Relaxed structures: BiInO3/Ba0.5Ca0.5SnO3 on PbHfO3(001)

Each layer is strained to the substrate's lattice, and an alloy is one ordered cell. In a superlattice, the layers' middles were held while the interfaces relaxed.

Bulk BiInO3, strained in its (001) plane, started from a⁻a⁻c⁻ tilts (BiInO3), relaxed in r2SCAN:
{"group": "Imma", "cell": {"a": 5.814, "b": 8.291, "c": 5.814}, "sites": [["Bi", "4e", 0, 0.25, 0.5363], ["In", "4a", 0, 0, 0], ["O", "4e", 0, 0.25, 0.1244], ["O", "8g", 0.25, 0.0777, 0.75]]}

Bulk Ba0.5Ca0.5SnO3, strained in its (001) plane, started from a⁻a⁻c⁺ tilts (Ba0.5Ca0.5SnO3), relaxed in r2SCAN:
{"group": "P2_1/m", "cell": {"a": 5.814, "b": 8.033, "c": 5.814, "beta": 90.0}, "sites": [["Ba", "2e", 0.4962, 0.25, 0.0132], ["Ca", "2e", 0, 0.25, 0.5282], ["O", "2e", 0.0466, 0.75, 0.0537], ["O", "2e", 0.4204, 0.75, 0.482], ["O", "4f", 0.2152, 0.0456, 0.2846], ["O", "4f", 0.2707, 0.0184, 0.7702], ["Sn", "2a", 0, 0, 0], ["Sn", "2d", 0.5, 0, 0.5]]}

Bulk Ba0.5Ca0.5SnO3, strained in its (001) plane, started from a⁻a⁻c⁻ tilts (Ba0.5Ca0.5SnO3), relaxed in r2SCAN:
{"group": "Pmma", "cell": {"a": 8.016, "b": 5.814, "c": 5.814}, "sites": [["Ba", "2f", 0.25, 0.5, 0.4972], ["Ca", "2e", 0.25, 0, 0.0115], ["O", "2e", 0.25, 0, 0.5894], ["O", "2f", 0.25, 0.5, 0.943], ["O", "8l", 0.0397, 0.2411, 0.2419], ["Sn", "2b", 0, 0.5, 0], ["Sn", "2c", 0, 0, 0.5]]}

A superlattice of the two layers (5 Ba, 13 Bi, 6 Ca, 13 In, 72 O and 11 Sn atoms), relaxed in r2SCAN:
120
Lattice="5.814 0 0 0 5.814 0 0 0 48.5498" pbc="T T T"
O 4.094 1.003 0.014
In 3.058 2.93 0.006
O 4.873 4 0.509
O 0.289 0.373 2.005
O 2.442 2.829 2.049
Ba 2.946 5.722 2.024
Ca 0.082 2.792 2.273
O 4.539 4.209 3.716
O 4.266 1.373 3.88
Sn 0.003 0.021 4.027
Sn 2.91 2.917 4.029
O 1.527 4.456 4.172
O 1.249 1.664 4.407
Ba 2.887 0.075 6.025
O 3.367 3.017 6.033
O 5.542 5.518 6.036
Ca 5.813 3.088 6.069
O 1.251 1.654 7.667
O 1.574 4.478 7.886
Sn 0 0 8.033
Sn 2.907 2.907 8.033
O 4.24 1.336 8.181
O 4.563 4.16 8.4
O 0.271 0.312 10.042
Ca 0 2.743 10.042
O 2.444 2.802 10.042
Ba 2.929 5.737 10.042
O 4.563 4.16 11.684
O 4.24 1.336 11.902
Sn 0 0 12.05
Sn 2.907 2.907 12.05
O 1.574 4.478 12.198
O 1.251 1.654 12.417
Ba 2.885 0.077 14.059
O 3.37 3.012 14.059
Ca 0 3.071 14.059
O 5.543 5.502 14.059
O 1.242 1.638 15.717
O 1.565 4.451 15.867
Sn 2.892 2.896 16.071
Sn 0.002 5.779 16.072
O 4.249 1.332 16.266
O 4.547 4.144 16.412
Ca 5.76 2.655 17.986
O 0.336 0.211 18.074
O 2.395 2.843 18.086
Ba 2.933 5.714 18.113
O 4.63 4.096 19.643
O 4.361 1.382 19.755
Sn 2.969 2.898 20.069
Sn 5.813 5.763 20.095
O 1.612 4.423 20.448
O 1.377 1.517 20.46
Ca 0.027 3.052 21.827
O 3.524 2.677 22.038
O 5.292 5.448 22.038
Bi 2.798 0.409 22.279
O 1.229 1.702 23.408
O 1.915 4.823 23.876
In 5.801 0.003 24.077
In 2.887 2.954 24.096
O 3.888 1.036 24.317
O 4.691 4.036 24.688
Bi 2.857 5.541 26.007
O 0.719 0.259 26.121
Bi 5.715 2.732 26.238
O 2.19 3.224 26.172
O 4.125 1.266 27.53
O 4.859 3.995 27.798
In 0.007 0.051 28.175
In 2.931 2.922 28.196
O 1.08 1.849 28.675
O 1.922 4.783 28.657
O 3.682 2.692 30.234
Bi 0.041 3.148 30.214
O 5.053 5.603 30.221
Bi 2.851 0.216 30.256
O 1.028 1.828 31.788
O 1.879 4.735 31.788
In 0 0 32.268
In 2.907 2.907 32.268
O 3.935 1.079 32.748
O 4.786 3.986 32.748
O 0.764 0.23 34.303
Bi 5.77 2.69 34.303
O 2.143 3.137 34.303
Bi 2.951 5.597 34.303
O 3.935 1.079 35.859
O 4.786 3.986 35.859
In 0 0 36.338
In 2.907 2.907 36.338
O 1.028 1.828 36.818
O 1.879 4.735 36.818
Bi 2.863 0.217 38.374
O 3.671 2.677 38.374
Bi 0.044 3.124 38.374
O 5.05 5.584 38.374
O 0.998 1.836 39.931
O 1.852 4.725 39.91
In 2.905 2.914 40.403
In 5.802 5.793 40.395
O 3.879 1.045 40.812
O 4.676 4.064 40.996
O 0.754 0.242 42.402
O 2.17 3.105 42.429
Bi 2.987 5.597 42.356
Bi 0.019 2.6 42.531
O 4.015 1.066 43.893
O 4.836 3.875 44.2
In 2.903 2.882 44.452
In 0.018 5.774 44.462
O 0.996 1.813 44.735
O 1.64 4.506 45.09
Bi 0.081 3.181 46.306
O 3.555 2.612 46.461
O 5.239 5.446 46.555
Bi 2.915 0.311 46.731
O 1.335 1.485 47.987
O 1.827 4.659 48.21
Sn 0.038 5.741 48.538
